Relaxed surfaces of C6TiHf5 (C2/m)

Miller indices refer to the conventional cell with roughly a = 5.6 Å, b = 9.7 Å, c = 5.6 Å, beta = 109.5°. A slab's termination, or an adsorbate's site, needn't be the most stable one. Unless it was free, the lattice is the bulk crystal's, which may come from another functional.

A (131) slab with O added as an adsorbate (24 C, 20 Hf, 1 O and 4 Ti atoms), relaxed in r2SCAN with the first 24 atoms held:
49
Lattice="7.2665 0 0 2.9049 8.7171 0 0 0 21.9618" pbc="T T F"
C 5.099 0.766 6.292
C 7.95 2.196 6.297
C 3.667 3.618 6.289
C 6.53 5.044 6.293
Hf 4.36 5.792 6.35
C 9.443 6.535 6.323
C 5.087 7.992 6.263
Hf 7.256 0.014 6.353
Hf 2.926 1.465 6.354
Hf 8.705 4.353 6.354
Hf 7.274 7.262 6.355
Ti 5.817 2.903 6.462
Hf 5.083 0.721 8.605
C 2.906 1.452 8.605
Hf 0.735 2.175 8.606
C 5.813 2.905 8.563
Hf 3.627 3.632 8.603
C 1.462 4.388 8.572
Hf 6.545 5.089 8.589
C 4.325 5.823 8.569
Ti 2.181 6.538 8.588
C 7.298 7.254 8.568
Hf 5.08 7.994 8.597
C 2.899 8.685 8.575
C 9.445 6.544 10.846
C 5.059 0.737 10.899
Ti 2.91 1.467 10.857
C 0.761 2.162 10.885
Hf 5.806 2.898 10.865
C 3.625 3.59 10.887
Hf 1.472 4.36 10.855
C 6.537 5.087 10.905
Hf 4.341 5.807 10.891
Hf 7.279 7.272 10.854
C 5.096 8.019 10.902
Hf 2.911 8.713 10.861
Ti 6.617 5.055 12.978
Hf 5.09 0.733 13.11
C 2.913 1.465 13.146
Hf 7.982 2.194 13.1
Hf 3.645 3.62 13.14
C 8.6 4.354 13.114
Hf 9.418 6.533 13.145
Hf 5.127 8.049 13.097
C 5.812 2.934 13.168
C 4.419 5.803 13.171
C 7.263 7.23 13.174
C 10.169 8.713 13.196
O 3.696 5.477 14.336

A (131) slab with O added as an adsorbate (24 C, 20 Hf, 1 O and 4 Ti atoms), relaxed in r2SCAN with the first 24 atoms held:
49
Lattice="7.2665 0 0 2.9049 8.7171 0 0 0 21.9618" pbc="T T F"
C 5.099 0.766 6.292
C 7.95 2.196 6.297
C 3.667 3.618 6.289
C 6.53 5.044 6.293
Hf 4.36 5.792 6.35
C 9.443 6.535 6.323
C 5.087 7.992 6.263
Hf 7.256 0.014 6.353
Hf 2.926 1.465 6.354
Hf 8.705 4.353 6.354
Hf 7.274 7.262 6.355
Ti 5.817 2.903 6.462
Hf 5.083 0.721 8.605
C 2.906 1.452 8.605
Hf 0.735 2.175 8.606
C 5.813 2.905 8.563
Hf 3.627 3.632 8.603
C 1.462 4.388 8.572
Hf 6.545 5.089 8.589
C 4.325 5.823 8.569
Ti 2.181 6.538 8.588
C 7.298 7.254 8.568
Hf 5.08 7.994 8.597
C 2.899 8.685 8.575
C 5.054 0.741 10.886
Ti 2.897 1.439 10.852
C 0.755 2.163 10.9
Hf 5.806 2.9 10.87
C 3.619 3.602 10.904
Hf 8.715 4.356 10.855
C 6.541 5.076 10.89
Hf 4.368 5.818 10.884
C 2.185 6.533 10.871
Hf 7.255 7.267 10.861
C 5.091 8.032 10.886
Hf 2.912 8.714 10.853
Hf 5.082 0.729 13.096
Hf 7.979 2.186 13.114
Hf 3.605 3.562 13.096
Ti 6.546 5.057 13.05
Hf 9.37 6.551 13.089
C 7.321 7.29 13.116
Hf 5.102 7.995 13.137
C 0.013 0 13.206
C 2.9 1.45 13.152
C 5.822 2.952 13.168
C 8.665 4.373 13.178
C 4.381 5.78 13.178
O 5.169 6.075 14.286

A (10-1) slab (24 C, 20 Hf and 4 Ti atoms), relaxed in r2SCAN:
48
Lattice="6.4994 0 0 0 9.7494 0 0 0 21.9534" pbc="T T F"
C 3.245 0 7.509
C 3.279 3.285 7.539
C 6.473 3.28 7.537
C 3.279 6.464 7.539
C 6.473 6.469 7.537
C 0.003 0 7.56
Hf 1.617 1.628 7.601
Hf 4.881 1.642 7.598
Hf 1.625 4.875 7.602
Hf 1.617 8.122 7.601
Hf 4.881 8.107 7.598
Ti 4.871 4.875 7.708
Hf 3.252 0 9.828
Ti 6.496 0 9.84
C 1.601 1.603 9.813
C 4.899 1.6 9.816
C 4.872 4.875 9.812
C 1.601 8.147 9.813
C 4.899 8.149 9.816
Hf 0.005 3.25 9.851
Hf 3.244 3.253 9.852
C 1.627 4.875 9.859
Hf 0.005 6.499 9.851
Hf 3.244 6.497 9.852
C 3.252 0 12.141
C 6.497 0 12.094
Hf 1.62 1.625 12.103
Hf 4.88 1.622 12.102
C 0.023 3.272 12.14
C 3.225 3.275 12.137
Ti 1.628 4.875 12.114
Hf 4.873 4.875 12.126
C 0.023 6.477 12.14
C 3.225 6.475 12.137
Hf 1.62 8.125 12.103
Hf 4.88 8.128 12.102
Ti 3.253 0 14.245
Hf 0 0 14.351
C 1.651 1.594 14.416
C 4.845 1.59 14.414
Hf 0.008 3.247 14.353
Hf 3.243 3.232 14.355
C 1.622 4.875 14.394
C 4.879 4.875 14.444
Hf 0.008 6.503 14.353
Hf 3.243 6.517 14.355
C 1.651 8.155 14.416
C 4.845 8.16 14.414

A (10-1) slab with O added as an adsorbate (24 C, 20 Hf, 1 O and 4 Ti atoms), relaxed in r2SCAN with the first 24 atoms held:
49
Lattice="6.4994 0 0 0 9.7494 0 0 0 21.9534" pbc="T T F"
C 0.003 0 6.31
C 3.245 0 6.259
Hf 4.881 1.642 6.348
C 3.279 3.285 6.289
C 6.473 3.28 6.287
C 3.279 6.464 6.289
C 6.473 6.469 6.287
Hf 4.881 8.107 6.348
Hf 1.617 1.628 6.351
Hf 1.625 4.875 6.352
Hf 1.617 8.122 6.351
Ti 4.871 4.875 6.458
Hf 3.252 0 8.578
Ti 6.496 0 8.59
C 1.601 1.603 8.563
C 4.899 1.6 8.566
Hf 0.005 3.25 8.601
Hf 3.244 3.253 8.602
C 1.627 4.875 8.609
C 4.872 4.875 8.562
Hf 0.005 6.499 8.601
Hf 3.244 6.497 8.602
C 1.601 8.147 8.563
C 4.899 8.149 8.566
Ti 1.615 4.881 10.85
Hf 1.608 8.121 10.84
C 6.493 9.743 10.835
Hf 1.608 1.625 10.859
Hf 4.899 1.622 10.873
C 0.019 3.281 10.886
C 3.226 3.279 10.892
Hf 4.87 4.876 10.873
C 0.024 6.476 10.895
C 3.221 6.478 10.888
Hf 4.877 8.128 10.853
C 3.252 9.747 10.894
Ti 3.185 9.715 12.969
C 1.732 1.567 13.104
Hf 0.003 3.261 13.135
Hf 3.198 3.285 13.083
C 1.614 4.87 13.145
Hf 3.239 6.526 13.105
Hf 6.495 6.505 13.107
Hf 0.011 9.74 13.138
C 4.809 1.577 13.192
C 4.883 4.869 13.191
C 4.862 8.141 13.158
C 1.65 8.156 13.167
O 5.641 1.622 14.332

A (10-1) slab with O added as an adsorbate (24 C, 20 Hf, 1 O and 4 Ti atoms), relaxed in r2SCAN with the first 24 atoms held:
49
Lattice="6.4994 0 0 0 9.7494 0 0 0 21.9534" pbc="T T F"
C 0.003 0 6.31
C 3.245 0 6.259
Hf 4.881 1.642 6.348
C 3.279 3.285 6.289
C 6.473 3.28 6.287
C 3.279 6.464 6.289
C 6.473 6.469 6.287
Hf 4.881 8.107 6.348
Hf 1.617 1.628 6.351
Hf 1.625 4.875 6.352
Hf 1.617 8.122 6.351
Ti 4.871 4.875 6.458
Hf 3.252 0 8.578
Ti 6.496 0 8.59
C 1.601 1.603 8.563
C 4.899 1.6 8.566
Hf 0.005 3.25 8.601
Hf 3.244 3.253 8.602
C 1.627 4.875 8.609
C 4.872 4.875 8.562
Hf 0.005 6.499 8.601
Hf 3.244 6.497 8.602
C 1.601 8.147 8.563
C 4.899 8.149 8.566
C 0.003 0.002 10.846
Ti 1.628 4.901 10.84
Hf 1.621 8.136 10.847
C 3.244 0.003 10.888
Hf 1.62 1.623 10.85
Hf 4.876 1.602 10.871
C 0.016 3.267 10.9
C 3.231 3.273 10.898
Hf 4.873 4.876 10.864
C 0.035 6.473 10.881
C 3.219 6.475 10.881
Hf 4.88 8.137 10.86
Ti 3.224 9.746 13.045
Hf 0.044 3.3 13.085
Hf 3.206 3.298 13.088
C 1.628 4.874 13.144
Hf 0.007 6.513 13.091
Hf 3.252 6.53 13.096
C 4.876 8.059 13.116
Hf 0.016 9.736 13.137
C 1.651 1.587 13.173
C 4.842 1.625 13.205
C 4.884 4.869 13.183
C 1.664 8.168 13.166
O 4.755 0.744 14.275
